Relaxed structures from a DFT study of V on Ir's site at the 1/2⟨110⟩ edge dislocation in Ir (Fm-3m)

They can include metastable forms and reference structures, such as a clean host or a free molecule. Learned potentials proposed many of the starting structures, and made any amorphous part.

The defect in the dipole's cell (Ir743V), relaxed in PBEsol with the first 506 atoms held:
744
Lattice="42.242 0 0 0.0701 26.5451 2.3458 0 0 9.383" pbc="T T T"
Ir 19.674 1.133 0.743
Ir 2.668 1.22 0.73
Ir 16.853 1.278 0.72
Ir 5.489 1.352 0.706
Ir 8.315 1.439 0.677
Ir 11.181 1.449 0.669
Ir 14.026 1.4 0.69
Ir 28.224 7.383 0.734
Ir 30.926 7.353 0.733
Ir 33.63 7.372 0.733
Ir 36.332 7.435 0.734
Ir 25.526 7.457 0.736
Ir 39.026 7.532 0.736
Ir 22.84 7.565 0.741
Ir 41.702 7.654 0.747
Ir 39.303 0.955 0.769
Ir 42.103 1.085 0.75
Ir 20.177 7.7 0.76
Ir 2.107 7.796 0.775
Ir 17.555 7.863 0.803
Ir 4.707 7.96 0.83
Ir 7.276 8.044 0.896
Ir 9.841 8.022 0.949
Ir 12.414 8.031 0.931
Ir 14.977 8.009 0.867
Ir 6.8 3.602 1.431
Ir 9.733 3.622 1.377
Ir 12.665 3.618 1.392
Ir 37.836 3.08 1.538
Ir 21.181 3.238 1.515
Ir 40.616 3.198 1.523
Ir 1.162 3.329 1.503
Ir 18.383 3.382 1.49
Ir 3.962 3.468 1.474
Ir 15.565 3.534 1.456
Ir 26.924 9.634 1.507
Ir 29.598 9.582 1.502
Ir 32.273 9.576 1.502
Ir 34.949 9.616 1.505
Ir 24.257 9.728 1.515
Ir 37.622 9.698 1.511
Ir 40.283 9.813 1.522
Ir 0.686 9.95 1.541
Ir 21.604 9.854 1.529
Ir 40.096 16.521 1.542
Ir 35.063 2.984 1.55
Ir 18.97 10.005 1.554
Ir 3.313 10.1 1.57
Ir 5.931 10.223 1.606
Ir 13.737 10.248 1.623
Ir 16.351 10.158 1.589
Ir 8.541 10.271 1.633
Ir 11.137 10.272 1.638
Ir 0.492 16.664 1.564
Ir 3.149 16.787 1.577
Ir 16.514 16.827 1.579
Ir 5.818 16.881 1.584
Ir 8.494 16.936 1.588
Ir 11.169 16.945 1.59
Ir 13.844 16.908 1.586
Ir 8.284 5.759 2.011
Ir 11.192 5.761 1.983
Ir 14.15 5.728 2.069
Ir 17.116 5.632 2.23
Ir 5.264 5.703 2.182
Ir 30.916 5.138 2.314
Ir 25.435 5.249 2.306
Ir 28.178 5.171 2.312
Ir 33.652 5.159 2.313
Ir 36.393 5.227 2.308
Ir 39.138 5.327 2.3
Ir 22.684 5.359 2.296
Ir 41.892 5.447 2.288
Ir 19.923 5.49 2.277
Ir 2.424 5.579 2.26
Ir 36.253 11.873 2.282
Ir 38.904 11.98 2.296
Ir 41.544 12.115 2.315
Ir 20.355 12.164 2.323
Ir 1.937 12.261 2.339
Ir 41.312 18.822 2.337
Ir 40.864 25.39 2.347
Ir 1.424 25.523 2.329
Ir 4.221 25.648 2.309
Ir 18.241 25.573 2.321
Ir 7.017 25.749 2.291
Ir 15.44 25.696 2.301
Ir 9.823 25.798 2.282
Ir 12.638 25.779 2.285
Ir 17.726 12.317 2.352
Ir 4.569 12.395 2.368
Ir 15.094 12.433 2.383
Ir 7.204 12.476 2.398
Ir 9.835 12.503 2.415
Ir 12.462 12.49 2.409
Ir 1.739 18.95 2.353
Ir 4.428 19.056 2.357
Ir 7.128 19.131 2.358
Ir 15.235 19.091 2.356
Ir 9.832 19.166 2.358
Ir 12.534 19.152 2.358
Ir 38.052 25.254 2.368
Ir 6.901 1.404 3.036
Ir 12.611 1.437 3.022
Ir 9.741 1.451 3.015
Ir 37.904 0.892 3.124
Ir 40.702 1.019 3.105
Ir 1.263 1.153 3.086
Ir 18.266 1.205 3.077
Ir 4.078 1.289 3.065
Ir 15.44 1.345 3.052
Ir 26.874 7.415 3.08
Ir 29.575 7.362 3.079
Ir 32.278 7.357 3.079
Ir 34.981 7.399 3.079
Ir 24.181 7.507 3.083
Ir 37.68 7.48 3.08
Ir 21.505 7.63 3.094
Ir 40.367 7.59 3.086
Ir 0.788 7.722 3.104
Ir 18.86 7.777 3.123
Ir 3.413 7.877 3.145
Ir 37.529 14.145 3.074
Ir 40.161 14.284 3.102
Ir 0.554 14.429 3.126
Ir 19.109 14.479 3.132
Ir 3.196 14.561 3.144
Ir 16.465 14.604 3.149
Ir 0.226 21.094 3.146
Ir 2.979 21.211 3.135
Ir 5.723 21.307 3.128
Ir 13.938 21.339 3.125
Ir 16.682 21.254 3.132
Ir 8.463 21.368 3.123
Ir 11.2 21.38 3.123
Ir 16.264 7.949 3.179
Ir 5.994 8.019 3.209
Ir 13.695 8.034 3.247
Ir 5.849 14.661 3.157
Ir 8.505 14.715 3.168
Ir 11.159 14.723 3.171
Ir 13.813 14.687 3.163
Ir 39.701 20.963 3.17
Ir 8.557 8.041 3.273
Ir 11.129 8.018 3.297
Ir 8.262 3.624 3.741
Ir 11.193 3.619 3.722
Ir 19.783 3.308 3.849
Ir 2.56 3.398 3.836
Ir 5.374 3.54 3.803
Ir 16.979 3.456 3.82
Ir 14.134 3.597 3.773
Ir 28.261 9.602 3.85
Ir 30.936 9.573 3.847
Ir 33.611 9.59 3.849
Ir 36.449 3.028 3.89
Ir 39.225 3.137 3.877
Ir 42.009 3.262 3.859
Ir 25.59 9.676 3.856
Ir 36.286 9.652 3.853
Ir 22.928 9.787 3.867
Ir 38.954 9.752 3.861
Ir 20.285 9.927 3.886
Ir 41.608 9.879 3.876
Ir 2.001 10.024 3.9
Ir 17.659 10.085 3.916
Ir 4.623 10.17 3.934
Ir 38.783 16.446 3.872
Ir 41.413 16.594 3.9
Ir 1.818 16.728 3.917
Ir 4.482 16.838 3.927
Ir 17.845 16.773 3.92
Ir 7.156 16.914 3.933
Ir 9.832 16.946 3.935
Ir 12.507 16.933 3.934
Ir 15.18 16.873 3.929
Ir 40.962 23.214 3.93
Ir 1.507 23.342 3.911
Ir 4.286 23.459 3.897
Ir 7.058 23.548 3.886
Ir 15.374 23.501 3.892
Ir 9.83 23.593 3.882
Ir 12.601 23.575 3.884
Ir 15.043 10.213 3.953
Ir 7.238 10.257 3.968
Ir 9.84 10.274 3.984
Ir 12.435 10.265 3.979
Ir 9.744 5.763 4.33
Ir 6.777 5.737 4.43
Ir 12.648 5.752 4.35
Ir 15.676 5.691 4.517
Ir 24.061 5.301 4.647
Ir 37.765 5.274 4.65
Ir 21.305 5.423 4.634
Ir 40.514 5.385 4.641
Ir 1.031 5.513 4.623
Ir 3.833 5.646 4.58
Ir 18.526 5.561 4.604
Ir 34.925 11.836 4.621
Ir 37.58 11.921 4.634
Ir 5.619 25.703 4.646
Ir 14.04 25.745 4.637
Ir 8.418 25.781 4.63
Ir 11.232 25.798 4.628
Ir 29.547 5.148 4.66
Ir 32.284 5.142 4.66
Ir 26.807 5.205 4.655
Ir 35.022 5.188 4.657
Ir 40.225 12.045 4.651
Ir 0.62 12.187 4.672
Ir 19.04 12.241 4.683
Ir 3.253 12.332 4.699
Ir 5.886 12.443 4.729
Ir 16.41 12.382 4.713
Ir 13.778 12.468 4.744
Ir 39.99 18.75 4.668
Ir 0.401 18.888 4.692
Ir 3.081 19.006 4.701
Ir 16.582 19.046 4.701
Ir 5.777 19.098 4.703
Ir 13.885 19.127 4.703
Ir 8.48 19.154 4.704
Ir 11.183 19.165 4.704
Ir 39.46 25.323 4.703
Ir 42.266 25.457 4.684
Ir 2.823 25.587 4.665
Ir 16.84 25.638 4.656
Ir 8.52 12.495 4.755
Ir 11.148 12.501 4.761
Ir 19.675 1.132 5.434
Ir 42.103 1.085 5.442
Ir 2.668 1.22 5.422
Ir 16.853 1.279 5.411
Ir 5.489 1.353 5.398
Ir 8.315 1.439 5.369
Ir 11.181 1.449 5.36
Ir 14.027 1.4 5.381
Ir 28.224 7.383 5.425
Ir 30.926 7.353 5.424
Ir 33.63 7.372 5.425
Ir 36.332 7.435 5.425
Ir 25.526 7.457 5.427
Ir 39.026 7.532 5.428
Ir 22.84 7.565 5.433
Ir 41.702 7.653 5.439
Ir 38.845 14.211 5.434
Ir 39.303 0.955 5.46
Ir 20.177 7.7 5.451
Ir 2.107 7.796 5.467
Ir 17.555 7.863 5.494
Ir 4.706 7.96 5.521
Ir 41.478 14.357 5.46
Ir 1.874 14.498 5.481
Ir 17.789 14.546 5.487
Ir 4.521 14.617 5.497
Ir 7.177 14.694 5.509
Ir 9.832 14.725 5.517
Ir 12.485 14.711 5.514
Ir 15.139 14.652 5.502
Ir 41.089 21.03 5.501
Ir 1.604 21.155 5.486
Ir 4.352 21.263 5.477
Ir 7.094 21.343 5.471
Ir 15.309 21.3 5.474
Ir 9.832 21.38 5.468
Ir 12.568 21.366 5.469
Ir 7.276 8.044 5.588
Ir 9.841 8.022 5.641
Ir 12.414 8.031 5.622
Ir 14.977 8.009 5.559
Ir 15.564 3.534 6.148
Ir 6.8 3.602 6.122
Ir 9.733 3.622 6.068
Ir 12.665 3.618 6.084
Ir 35.063 2.984 6.241
Ir 37.836 3.08 6.229
Ir 21.181 3.238 6.207
Ir 40.616 3.198 6.214
Ir 1.162 3.329 6.194
Ir 18.384 3.381 6.181
Ir 3.962 3.468 6.166
Ir 26.924 9.634 6.198
Ir 29.598 9.582 6.194
Ir 32.273 9.576 6.193
Ir 34.949 9.616 6.197
Ir 24.257 9.728 6.206
Ir 37.622 9.698 6.203
Ir 40.283 9.813 6.213
Ir 0.686 9.95 6.232
Ir 21.604 9.854 6.221
Ir 18.97 10.005 6.245
Ir 40.096 16.521 6.234
Ir 2.897 23.403 6.249
Ir 16.763 23.449 6.244
Ir 5.673 23.508 6.236
Ir 13.988 23.544 6.232
Ir 8.444 23.577 6.229
Ir 11.215 23.592 6.228
Ir 3.313 10.1 6.262
Ir 5.931 10.223 6.298
Ir 13.737 10.248 6.314
Ir 16.351 10.158 6.28
Ir 8.541 10.271 6.324
Ir 11.137 10.272 6.33
Ir 0.492 16.664 6.256
Ir 3.149 16.787 6.269
Ir 16.514 16.827 6.271
Ir 5.818 16.881 6.276
Ir 8.494 16.936 6.28
Ir 11.169 16.945 6.281
Ir 13.844 16.908 6.277
Ir 39.565 23.145 6.288
Ir 0.115 23.28 6.266
Ir 8.284 5.759 6.702
Ir 11.192 5.761 6.675
Ir 14.15 5.728 6.76
Ir 17.116 5.632 6.922
Ir 5.264 5.703 6.873
Ir 30.916 5.138 7.006
Ir 25.435 5.249 6.998
Ir 28.178 5.17 7.004
Ir 33.652 5.159 7.005
Ir 36.393 5.227 7
Ir 39.138 5.327 6.992
Ir 22.684 5.359 6.987
Ir 41.892 5.447 6.98
Ir 19.923 5.49 6.968
Ir 2.424 5.579 6.952
Ir 36.253 11.873 6.973
Ir 38.904 11.98 6.988
Ir 41.544 12.115 7.006
Ir 20.355 12.164 7.015
Ir 1.936 12.261 7.031
Ir 17.726 12.317 7.043
Ir 41.312 18.822 7.029
Ir 1.739 18.95 7.044
Ir 4.428 19.056 7.048
Ir 7.128 19.131 7.049
Ir 15.235 19.091 7.048
Ir 9.832 19.166 7.05
Ir 12.534 19.152 7.049
Ir 40.864 25.39 7.039
Ir 1.424 25.523 7.02
Ir 4.221 25.648 7.001
Ir 18.241 25.573 7.013
Ir 7.017 25.749 6.983
Ir 15.441 25.696 6.992
Ir 9.823 25.798 6.973
Ir 12.638 25.779 6.977
Ir 4.569 12.395 7.059
Ir 15.094 12.433 7.075
Ir 7.204 12.476 7.089
Ir 9.835 12.503 7.106
Ir 12.462 12.49 7.101
Ir 38.052 25.254 7.06
Ir 15.44 1.345 7.743
Ir 6.901 1.405 7.728
Ir 12.611 1.437 7.714
Ir 9.741 1.451 7.706
Ir 37.904 0.892 7.816
Ir 40.702 1.019 7.797
Ir 1.264 1.153 7.778
Ir 18.266 1.205 7.769
Ir 4.078 1.289 7.756
Ir 26.874 7.415 7.772
Ir 29.575 7.362 7.77
Ir 32.278 7.357 7.77
Ir 34.981 7.399 7.771
Ir 24.181 7.507 7.775
Ir 37.68 7.48 7.772
Ir 21.505 7.63 7.786
Ir 40.367 7.59 7.777
Ir 0.788 7.722 7.796
Ir 18.86 7.777 7.815
Ir 3.413 7.877 7.837
Ir 37.529 14.145 7.766
Ir 40.161 14.284 7.794
Ir 0.554 14.429 7.817
Ir 19.109 14.479 7.824
Ir 3.196 14.561 7.835
Ir 16.465 14.604 7.841
Ir 5.849 14.661 7.849
Ir 0.226 21.094 7.838
Ir 2.979 21.211 7.827
Ir 5.723 21.307 7.819
Ir 13.938 21.339 7.817
Ir 16.682 21.254 7.824
Ir 8.463 21.368 7.815
Ir 11.2 21.38 7.814
Ir 16.264 7.949 7.87
Ir 5.994 8.019 7.9
Ir 13.695 8.034 7.938
Ir 8.505 14.715 7.86
Ir 11.159 14.723 7.863
Ir 13.813 14.687 7.855
Ir 39.701 20.963 7.862
Ir 8.558 8.041 7.964
Ir 11.129 8.018 7.988
Ir 8.262 3.625 8.433
Ir 11.194 3.619 8.413
Ir 19.783 3.308 8.541
Ir 2.56 3.398 8.527
Ir 5.374 3.54 8.494
Ir 16.979 3.456 8.511
Ir 14.134 3.597 8.465
Ir 28.261 9.602 8.542
Ir 30.935 9.573 8.539
Ir 33.611 9.59 8.54
Ir 25.59 9.676 8.547
Ir 36.286 9.652 8.545
Ir 36.449 3.028 8.582
Ir 39.225 3.137 8.568
Ir 42.009 3.262 8.551
Ir 22.928 9.787 8.558
Ir 38.954 9.752 8.553
Ir 20.285 9.927 8.577
Ir 41.608 9.879 8.567
Ir 2.001 10.024 8.591
Ir 17.659 10.085 8.608
Ir 4.623 10.17 8.625
Ir 15.043 10.213 8.644
Ir 38.783 16.446 8.564
Ir 41.413 16.594 8.592
Ir 1.818 16.728 8.609
Ir 4.482 16.838 8.619
Ir 17.845 16.773 8.612
Ir 7.156 16.914 8.624
Ir 9.832 16.946 8.627
Ir 12.507 16.933 8.625
Ir 15.18 16.873 8.62
Ir 40.962 23.214 8.622
Ir 1.507 23.342 8.603
Ir 4.286 23.459 8.588
Ir 7.058 23.548 8.577
Ir 15.374 23.501 8.583
Ir 9.83 23.593 8.574
Ir 12.601 23.575 8.575
Ir 7.238 10.257 8.659
Ir 9.84 10.274 8.675
Ir 12.435 10.265 8.671
Ir 9.744 5.764 9.022
Ir 12.648 5.752 9.041
Ir 6.776 5.737 9.122
Ir 15.676 5.691 9.209
Ir 26.807 5.205 9.347
Ir 35.022 5.188 9.348
Ir 24.061 5.301 9.339
Ir 37.765 5.274 9.342
Ir 21.305 5.423 9.326
Ir 40.515 5.385 9.332
Ir 1.031 5.513 9.315
Ir 3.833 5.646 9.271
Ir 18.526 5.561 9.295
Ir 34.925 11.836 9.313
Ir 37.58 11.921 9.326
Ir 40.225 12.045 9.342
Ir 16.84 25.638 9.348
Ir 5.619 25.703 9.337
Ir 14.04 25.745 9.329
Ir 8.418 25.781 9.322
Ir 11.232 25.798 9.319
Ir 29.547 5.148 9.351
Ir 32.284 5.142 9.352
Ir 0.62 12.187 9.363
Ir 19.04 12.241 9.374
Ir 3.253 12.332 9.39
Ir 5.886 12.443 9.421
Ir 16.41 12.382 9.404
Ir 8.52 12.495 9.446
Ir 13.777 12.468 9.436
Ir 39.99 18.75 9.36
Ir 0.401 18.888 9.384
Ir 3.081 19.006 9.393
Ir 16.582 19.046 9.392
Ir 5.777 19.098 9.395
Ir 13.885 19.127 9.395
Ir 8.48 19.154 9.395
Ir 11.183 19.165 9.395
Ir 39.46 25.323 9.395
Ir 42.266 25.457 9.375
Ir 2.823 25.587 9.356
Ir 11.148 12.501 9.452
Ir 38.845 14.211 10.126
Ir 41.478 14.357 10.152
Ir 1.874 14.498 10.172
Ir 17.789 14.546 10.179
Ir 4.521 14.617 10.188
Ir 7.177 14.694 10.201
Ir 9.832 14.725 10.209
Ir 12.485 14.711 10.206
Ir 15.139 14.652 10.194
Ir 41.089 21.03 10.192
Ir 1.604 21.155 10.178
Ir 4.352 21.263 10.168
Ir 7.094 21.343 10.162
Ir 15.309 21.3 10.166
Ir 9.832 21.38 10.16
Ir 12.568 21.366 10.161
Ir 2.897 23.403 10.941
Ir 16.763 23.449 10.936
Ir 5.673 23.508 10.928
Ir 13.988 23.544 10.924
Ir 8.444 23.577 10.92
Ir 11.215 23.592 10.92
Ir 39.565 23.145 10.979
Ir 0.115 23.28 10.957
Ir 30.901 0.721 0.81
Ir 33.712 0.75 0.806
Ir 28.089 0.759 0.806
Ir 36.509 0.835 0.788
Ir 25.292 0.856 0.784
Ir 22.487 0.987 0.764
Ir 26.748 3.002 1.55
Ir 23.971 3.106 1.534
Ir 27.047 16.298 1.477
Ir 29.649 16.253 1.456
Ir 32.246 16.253 1.453
Ir 34.853 16.274 1.473
Ir 24.43 16.404 1.511
Ir 37.471 16.373 1.509
Ir 21.808 16.563 1.544
Ir 29.521 2.937 1.556
Ir 32.293 2.933 1.555
Ir 19.17 16.71 1.566
Ir 30.945 18.507 2.129
Ir 28.364 18.564 2.144
Ir 25.808 18.54 2.244
Ir 33.521 18.475 2.169
Ir 36.089 18.518 2.24
Ir 28.288 11.825 2.27
Ir 30.941 11.797 2.264
Ir 33.595 11.813 2.27
Ir 25.636 11.9 2.283
Ir 22.989 12.015 2.3
Ir 23.226 18.71 2.3
Ir 38.678 18.671 2.301
Ir 20.593 18.866 2.337
Ir 21.053 25.431 2.343
Ir 17.923 18.993 2.352
Ir 26.705 25.141 2.398
Ir 29.53 25.08 2.427
Ir 32.405 25.07 2.422
Ir 35.234 25.133 2.398
Ir 23.879 25.276 2.366
Ir 29.632 14.033 3.025
Ir 32.259 14.023 3.023
Ir 27.003 14.079 3.044
Ir 34.892 14.055 3.043
Ir 26.689 0.802 3.142
Ir 35.113 0.786 3.144
Ir 23.892 0.915 3.119
Ir 21.081 1.06 3.099
Ir 24.369 14.175 3.076
Ir 21.74 14.328 3.107
Ir 19.435 21.139 3.143
Ir 29.494 0.731 3.154
Ir 32.307 0.725 3.156
Ir 36.882 20.835 3.232
Ir 22.194 21.001 3.165
Ir 25.054 20.86 3.25
V 28.103 20.749 3.429
Ir 33.932 20.764 3.393
Ir 30.927 20.765 3.46
Ir 25.742 16.338 3.836
Ir 28.35 16.287 3.806
Ir 30.943 16.261 3.795
Ir 33.546 16.256 3.805
Ir 36.161 16.313 3.836
Ir 30.908 2.927 3.902
Ir 33.675 2.947 3.898
Ir 25.359 3.05 3.889
Ir 28.135 2.96 3.901
Ir 22.582 3.164 3.87
Ir 23.121 16.483 3.874
Ir 20.492 16.64 3.903
Ir 20.948 23.257 3.926
Ir 18.157 23.391 3.906
Ir 26.644 22.909 3.993
Ir 29.428 22.877 4.046
Ir 35.348 22.943 3.997
Ir 23.755 23.099 3.954
Ir 38.167 23.077 3.957
Ir 32.438 22.881 4.053
Ir 27.087 18.52 4.541
Ir 32.237 18.498 4.482
Ir 29.655 18.551 4.467
Ir 29.615 11.805 4.611
Ir 32.268 11.799 4.611
Ir 26.962 11.856 4.621
Ir 24.311 11.951 4.637
Ir 34.805 18.481 4.551
Ir 24.521 18.614 4.614
Ir 37.38 18.587 4.618
Ir 21.67 12.087 4.656
Ir 21.915 18.794 4.668
Ir 19.261 18.932 4.692
Ir 25.271 25.219 4.724
Ir 36.646 25.191 4.727
Ir 22.462 25.356 4.699
Ir 19.646 25.504 4.677
Ir 28.111 25.107 4.763
Ir 30.998 25.081 4.772
Ir 33.821 25.089 4.758
Ir 28.319 14.048 5.375
Ir 30.945 14.023 5.365
Ir 33.574 14.032 5.376
Ir 25.685 14.116 5.405
Ir 36.21 14.092 5.404
Ir 23.055 14.248 5.438
Ir 30.904 0.726 5.506
Ir 33.713 0.749 5.498
Ir 28.089 0.757 5.497
Ir 36.509 0.835 5.481
Ir 25.288 0.856 5.479
Ir 22.488 0.986 5.457
Ir 20.425 14.404 5.466
Ir 23.603 20.927 5.527
Ir 38.3 20.896 5.536
Ir 20.812 21.075 5.501
Ir 18.059 21.2 5.483
Ir 26.617 20.818 5.675
Ir 35.405 20.794 5.665
Ir 29.471 20.779 5.782
Ir 32.408 20.757 5.786
Ir 29.65 16.263 6.143
Ir 32.245 16.251 6.142
Ir 29.52 2.938 6.247
Ir 32.294 2.933 6.248
Ir 26.748 3.001 6.24
Ir 23.97 3.106 6.227
Ir 27.047 16.283 6.17
Ir 34.853 16.274 6.165
Ir 24.432 16.403 6.201
Ir 37.471 16.373 6.2
Ir 21.81 16.564 6.236
Ir 19.171 16.71 6.258
Ir 25.173 23.014 6.303
Ir 36.763 23.005 6.32
Ir 22.353 23.182 6.286
Ir 19.55 23.327 6.262
Ir 28.045 22.931 6.395
Ir 30.957 22.897 6.395
Ir 33.89 22.898 6.376
Ir 30.949 18.52 6.809
Ir 25.815 18.547 6.917
Ir 28.376 18.489 6.853
Ir 33.522 18.477 6.86
Ir 36.09 18.518 6.931
Ir 28.289 11.825 6.961
Ir 30.942 11.796 6.955
Ir 33.595 11.812 6.962
Ir 25.635 11.897 6.975
Ir 22.989 12.015 6.992
Ir 23.23 18.712 6.993
Ir 38.677 18.672 6.992
Ir 20.594 18.867 7.029
Ir 17.925 18.994 7.043
Ir 21.052 25.431 7.033
Ir 26.69 25.146 7.086
Ir 29.548 25.083 7.111
Ir 32.398 25.07 7.116
Ir 35.233 25.132 7.086
Ir 23.878 25.276 7.058
Ir 29.633 14.03 7.714
Ir 32.259 14.024 7.713
Ir 27.002 14.075 7.735
Ir 34.892 14.054 7.735
Ir 29.492 0.735 7.85
Ir 32.31 0.728 7.85
Ir 26.689 0.802 7.835
Ir 35.112 0.787 7.836
Ir 23.891 0.917 7.813
Ir 21.083 1.059 7.791
Ir 24.369 14.176 7.767
Ir 21.74 14.328 7.798
Ir 19.435 21.14 7.835
Ir 24.989 20.849 7.906
Ir 36.887 20.834 7.922
Ir 22.203 21.004 7.862
Ir 28.076 20.78 8.111
Ir 33.864 20.768 8.107
Ir 30.999 20.758 8.153
Ir 25.739 16.34 8.528
Ir 28.352 16.27 8.501
Ir 30.948 16.258 8.488
Ir 33.547 16.254 8.496
Ir 36.162 16.313 8.527
Ir 30.907 2.927 8.593
Ir 28.134 2.964 8.591
Ir 33.679 2.953 8.592
Ir 25.36 3.05 8.579
Ir 22.578 3.169 8.563
Ir 23.122 16.483 8.565
Ir 20.493 16.641 8.594
Ir 38.168 23.077 8.649
Ir 20.948 23.256 8.618
Ir 18.155 23.39 8.598
Ir 26.58 22.935 8.691
Ir 35.34 22.935 8.685
Ir 23.759 23.105 8.652
Ir 29.519 22.905 8.755
Ir 32.415 22.907 8.758
Ir 27.092 18.499 9.228
Ir 29.662 18.516 9.17
Ir 32.24 18.498 9.18
Ir 34.806 18.479 9.241
Ir 29.615 11.806 9.302
Ir 32.267 11.803 9.303
Ir 26.962 11.857 9.312
Ir 24.311 11.953 9.329
Ir 21.67 12.087 9.348
Ir 24.525 18.615 9.31
Ir 37.379 18.588 9.31
Ir 21.917 18.792 9.36
Ir 19.262 18.933 9.384
Ir 28.112 25.113 9.434
Ir 33.825 25.094 9.449
Ir 25.293 25.204 9.42
Ir 36.641 25.188 9.417
Ir 22.459 25.358 9.392
Ir 19.648 25.503 9.369
Ir 30.966 25.076 9.471
Ir 28.317 14.046 10.069
Ir 30.945 14.027 10.059
Ir 33.575 14.032 10.068
Ir 25.684 14.119 10.097
Ir 36.21 14.092 10.096
Ir 23.054 14.248 10.129
Ir 20.425 14.405 10.158
Ir 23.628 20.928 10.231
Ir 38.3 20.897 10.23
Ir 20.815 21.073 10.189
Ir 18.058 21.2 10.174
Ir 35.415 20.793 10.34
Ir 26.572 20.799 10.389
Ir 29.511 20.766 10.502
Ir 32.399 20.758 10.502
Ir 25.184 23.012 11.02
Ir 36.762 23.007 11.01
Ir 22.353 23.179 10.977
Ir 19.551 23.326 10.953
Ir 28.043 22.888 11.086
Ir 30.947 22.903 11.122
Ir 33.9 22.897 11.066
